Relaxed structures: ZrO

In ZrO, one Zr atom in 18 (6-fold site) was replaced by Zn, Ga or Rh. All runs used one cell of 36 atoms, in which the atoms and the lattice relaxed.

Zn substituting for Zr (6-fold site) in ZrO (P-62m), 1 in 18, relaxed in r2SCAN:
{"group": "R3", "cell": {"a": 9.17, "c": 19.102}, "sites": [["O", "9b", 0.063, 0.203, 0.1611], ["O", "9b", 0.064, 0.198, 0.666], ["O", "9b", 0.0647, 0.2042, 0.3386], ["O", "9b", 0.0648, 0.1995, 0.5001], ["O", "9b", 0.0653, 0.2001, 0.9995], ["O", "9b", 0.0659, 0.1994, 0.8348], ["Zn", "3a", 0, 0, 0.2494], ["Zr", "3a", 0, 0, 0.083], ["Zr", "3a", 0, 0, 0.4163], ["Zr", "3a", 0, 0, 0.583], ["Zr", "3a", 0, 0, 0.7506], ["Zr", "3a", 0, 0, 0.9172], ["Zr", "9b", 0.0001, 0.3307, 0.75], ["Zr", "9b", 0.0008, 0.6691, 0.3332], ["Zr", "9b", 0.0012, 0.6697, 0.1668], ["Zr", "9b", 0.0019, 0.3272, 0.25]]}

Zn substituting for Zr (6-fold site) in ZrO (P-62m), 1 in 18, relaxed in PBEsol:
{"group": "R3", "cell": {"a": 9.116, "c": 18.909}, "sites": [["O", "9b", 0.0629, 0.2028, 0.4944], ["O", "9b", 0.0637, 0.1978, 0.9993], ["O", "9b", 0.0645, 0.1996, 0.8334], ["O", "9b", 0.0647, 0.2039, 0.6719], ["O", "9b", 0.0651, 0.2001, 0.3328], ["O", "9b", 0.0657, 0.1992, 0.1682], ["Zn", "3a", 0, 0, 0.5828], ["Zr", "3a", 0, 0, 0.0839], ["Zr", "3a", 0, 0, 0.2506], ["Zr", "3a", 0, 0, 0.4162], ["Zr", "3a", 0, 0, 0.7498], ["Zr", "3a", 0, 0, 0.9163], ["Zr", "9b", 0.0001, 0.3304, 0.0834], ["Zr", "9b", 0.0008, 0.669, 0.6665], ["Zr", "9b", 0.0011, 0.6695, 0.5002], ["Zr", "9b", 0.0017, 0.327, 0.5833]]}

Zn substituting for Zr (6-fold site) in ZrO (P-62m), 1 in 18, relaxed in HSE06:
{"group": "R3", "cell": {"a": 9.14, "c": 18.97}, "sites": [["O", "9b", 0.0634, 0.2027, 0.1613], ["O", "9b", 0.0641, 0.1981, 0.6663], ["O", "9b", 0.0648, 0.2039, 0.3382], ["O", "9b", 0.0648, 0.1996, 0.5001], ["O", "9b", 0.0656, 0.2002, 0.9996], ["O", "9b", 0.066, 0.1994, 0.8346], ["Zn", "3a", 0, 0, 0.2494], ["Zr", "3a", 0, 0, 0.083], ["Zr", "3a", 0, 0, 0.4163], ["Zr", "3a", 0, 0, 0.5831], ["Zr", "3a", 0, 0, 0.7506], ["Zr", "3a", 0, 0, 0.9172], ["Zr", "9b", 0.0008, 0.6691, 0.3332], ["Zr", "9b", 0.0011, 0.6694, 0.1668], ["Zr", "9b", 0.0018, 0.328, 0.25], ["Zr", "9b", 0.0023, 0.3356, 0.4167]]}

Zn substituting for Zr (6-fold site) in ZrO (P-62m), 1 in 18, relaxed in HSEsol:
{"group": "R3", "cell": {"a": 9.075, "c": 18.803}, "sites": [["O", "9b", 0.0624, 0.2007, 0.4961], ["O", "9b", 0.0633, 0.2014, 0.6702], ["O", "9b", 0.0636, 0.198, 0.9997], ["O", "9b", 0.064, 0.1992, 0.8333], ["O", "9b", 0.0649, 0.1997, 0.333], ["O", "9b", 0.0654, 0.1991, 0.1677], ["Zn", "3a", 0, 0, 0.583], ["Zr", "3a", 0, 0, 0.0839], ["Zr", "3a", 0, 0, 0.2504], ["Zr", "3a", 0, 0, 0.4167], ["Zr", "3a", 0, 0, 0.7494], ["Zr", "3a", 0, 0, 0.9165], ["Zr", "9b", 0.0001, 0.3316, 0.0833], ["Zr", "9b", 0.0007, 0.6691, 0.6664], ["Zr", "9b", 0.0011, 0.6693, 0.5003], ["Zr", "9b", 0.0014, 0.3291, 0.5834]]}

Ga substituting for Zr (6-fold site) in ZrO (P-62m), 1 in 18, relaxed in r2SCAN:
{"group": "R3", "cell": {"a": 9.164, "c": 19.26}, "sites": [["Ga", "3a", 0, 0, 0.5826], ["O", "9b", 0.0635, 0.1975, 0.9989], ["O", "9b", 0.0643, 0.2068, 0.4918], ["O", "9b", 0.0647, 0.1994, 0.8339], ["O", "9b", 0.0662, 0.2009, 0.3324], ["O", "9b", 0.0668, 0.2001, 0.1687], ["O", "9b", 0.0669, 0.2089, 0.6744], ["Zr", "3a", 0, 0, 0.0842], ["Zr", "3a", 0, 0, 0.2505], ["Zr", "3a", 0, 0, 0.4152], ["Zr", "3a", 0, 0, 0.7504], ["Zr", "3a", 0, 0, 0.9164], ["Zr", "9b", 0.0002, 0.3297, 0.0834], ["Zr", "9b", 0.001, 0.6647, 0.1657], ["Zr", "9b", 0.0022, 0.6687, 0.6677], ["Zr", "9b", 0.003, 0.3251, 0.5834]]}

Ga substituting for Zr (6-fold site) in ZrO (P-62m), 1 in 18, relaxed in PBEsol:
{"group": "R3", "cell": {"a": 9.112, "c": 19.052}, "sites": [["Ga", "3a", 0, 0, 0.2495], ["O", "9b", 0.0631, 0.1972, 0.6656], ["O", "9b", 0.064, 0.2064, 0.1589], ["O", "9b", 0.0643, 0.1994, 0.5005], ["O", "9b", 0.0655, 0.2006, 0.9992], ["O", "9b", 0.0661, 0.1995, 0.8352], ["O", "9b", 0.0666, 0.2083, 0.3406], ["Zr", "3a", 0, 0, 0.082], ["Zr", "3a", 0, 0, 0.4171], ["Zr", "3a", 0, 0, 0.583], ["Zr", "3a", 0, 0, 0.7507], ["Zr", "3a", 0, 0, 0.9172], ["Zr", "9b", 0.0002, 0.3296, 0.7501], ["Zr", "9b", 0.0011, 0.6649, 0.8327], ["Zr", "9b", 0.0019, 0.6685, 0.3341], ["Zr", "9b", 0.0027, 0.3258, 0.25]]}

Ga substituting for Zr (6-fold site) in ZrO (P-62m), 1 in 18, relaxed in HSE06:
{"group": "R3", "cell": {"a": 9.132, "c": 19.141}, "sites": [["Ga", "3a", 0, 0, 0.2495], ["O", "9b", 0.0636, 0.1975, 0.6656], ["O", "9b", 0.0645, 0.2071, 0.1585], ["O", "9b", 0.0652, 0.1997, 0.5005], ["O", "9b", 0.0661, 0.2008, 0.9991], ["O", "9b", 0.0667, 0.2001, 0.8353], ["O", "9b", 0.0676, 0.2096, 0.341], ["Zr", "3a", 0, 0, 0.0818], ["Zr", "3a", 0, 0, 0.4172], ["Zr", "3a", 0, 0, 0.583], ["Zr", "3a", 0, 0, 0.7507], ["Zr", "3a", 0, 0, 0.9172], ["Zr", "9b", 0.0014, 0.6649, 0.8324], ["Zr", "9b", 0.0019, 0.6681, 0.3344], ["Zr", "9b", 0.0032, 0.3255, 0.25], ["Zr", "9b", 0.0035, 0.3368, 0.4167]]}

Ga substituting for Zr (6-fold site) in ZrO (P-62m), 1 in 18, relaxed in HSEsol:
{"group": "R3", "cell": {"a": 9.063, "c": 19.003}, "sites": [["Ga", "3a", 0, 0, 0.2495], ["O", "9b", 0.0631, 0.1973, 0.6656], ["O", "9b", 0.0636, 0.206, 0.1588], ["O", "9b", 0.0643, 0.1994, 0.5006], ["O", "9b", 0.0655, 0.2006, 0.999], ["O", "9b", 0.0663, 0.1998, 0.8352], ["O", "9b", 0.0663, 0.2083, 0.3407], ["Zr", "3a", 0, 0, 0.0818], ["Zr", "3a", 0, 0, 0.4172], ["Zr", "3a", 0, 0, 0.583], ["Zr", "3a", 0, 0, 0.7508], ["Zr", "3a", 0, 0, 0.9171], ["Zr", "9b", 0.0001, 0.3299, 0.7501], ["Zr", "9b", 0.0012, 0.6647, 0.8325], ["Zr", "9b", 0.0019, 0.6685, 0.3343], ["Zr", "9b", 0.0029, 0.3255, 0.25]]}

Rh substituting for Zr (6-fold site) in ZrO (P-62m), 1 in 18, relaxed in r2SCAN:
{"group": "R3", "cell": {"a": 9.18, "c": 19.167}, "sites": [["O", "9b", 0.0638, 0.2002, 0.9995], ["O", "9b", 0.0638, 0.1975, 0.6646], ["O", "9b", 0.0656, 0.1995, 0.4996], ["O", "9b", 0.0659, 0.2, 0.8344], ["O", "9b", 0.0659, 0.2088, 0.1594], ["O", "9b", 0.0741, 0.218, 0.3382], ["Rh", "3a", 0, 0, 0.2712], ["Zr", "3a", 0, 0, 0.0845], ["Zr", "3a", 0, 0, 0.4156], ["Zr", "3a", 0, 0, 0.5822], ["Zr", "3a", 0, 0, 0.7498], ["Zr", "3a", 0, 0, 0.9168], ["Zr", "9b", 0.0014, 0.33, 0.7495], ["Zr", "9b", 0.0018, 0.6684, 0.6672], ["Zr", "9b", 0.0018, 0.6707, 0.1652], ["Zr", "9b", 0.0063, 0.3269, 0.249]]}

Rh substituting for Zr (6-fold site) in ZrO (P-62m), 1 in 18, relaxed in PBEsol:
{"group": "R3", "cell": {"a": 9.132, "c": 18.945}, "sites": [["O", "9b", 0.063, 0.1999, 0.9995], ["O", "9b", 0.0638, 0.1975, 0.6647], ["O", "9b", 0.0653, 0.1996, 0.4994], ["O", "9b", 0.0655, 0.1994, 0.8344], ["O", "9b", 0.0656, 0.2079, 0.1595], ["O", "9b", 0.0745, 0.2181, 0.3383], ["Rh", "3a", 0, 0, 0.2717], ["Zr", "3a", 0, 0, 0.0844], ["Zr", "3a", 0, 0, 0.4154], ["Zr", "3a", 0, 0, 0.5822], ["Zr", "3a", 0, 0, 0.7498], ["Zr", "3a", 0, 0, 0.9168], ["Zr", "9b", 0.0015, 0.6707, 0.1656], ["Zr", "9b", 0.0016, 0.3298, 0.7495], ["Zr", "9b", 0.0017, 0.6678, 0.6668], ["Zr", "9b", 0.0056, 0.3266, 0.249]]}

Rh substituting for Zr (6-fold site) in ZrO (P-62m), 1 in 18, relaxed in HSE06:
{"group": "R3", "cell": {"a": 9.14, "c": 19.08}, "sites": [["O", "9b", 0.0635, 0.1973, 0.6647], ["O", "9b", 0.0642, 0.2005, 0.9995], ["O", "9b", 0.0652, 0.1991, 0.4997], ["O", "9b", 0.0659, 0.2002, 0.8343], ["O", "9b", 0.0663, 0.2094, 0.1595], ["O", "9b", 0.0741, 0.2184, 0.3375], ["Rh", "3a", 0, 0, 0.2728], ["Zr", "3a", 0, 0, 0.0846], ["Zr", "3a", 0, 0, 0.4158], ["Zr", "3a", 0, 0, 0.5823], ["Zr", "3a", 0, 0, 0.7499], ["Zr", "3a", 0, 0, 0.9168], ["Zr", "9b", 0.0004, 0.6651, 0.334], ["Zr", "9b", 0.0014, 0.3306, 0.7495], ["Zr", "9b", 0.0018, 0.6645, 0.8316], ["Zr", "9b", 0.0052, 0.3451, 0.9156]]}

Rh substituting for Zr (6-fold site) in ZrO (P-62m), 1 in 18, relaxed in HSEsol:
{"group": "R3", "cell": {"a": 9.076, "c": 18.936}, "sites": [["O", "9b", 0.0631, 0.1973, 0.6646], ["O", "9b", 0.0633, 0.2001, 0.9994], ["O", "9b", 0.065, 0.1996, 0.8343], ["O", "9b", 0.0651, 0.1993, 0.4998], ["O", "9b", 0.0652, 0.2082, 0.1597], ["O", "9b", 0.0735, 0.2172, 0.3374], ["Rh", "3a", 0, 0, 0.2731], ["Zr", "3a", 0, 0, 0.0845], ["Zr", "3a", 0, 0, 0.4162], ["Zr", "3a", 0, 0, 0.5822], ["Zr", "3a", 0, 0, 0.7497], ["Zr", "3a", 0, 0, 0.9167], ["Zr", "9b", 0.0012, 0.3304, 0.7495], ["Zr", "9b", 0.0017, 0.6683, 0.6672], ["Zr", "9b", 0.0017, 0.671, 0.1651], ["Zr", "9b", 0.0052, 0.3447, 0.9155]]}
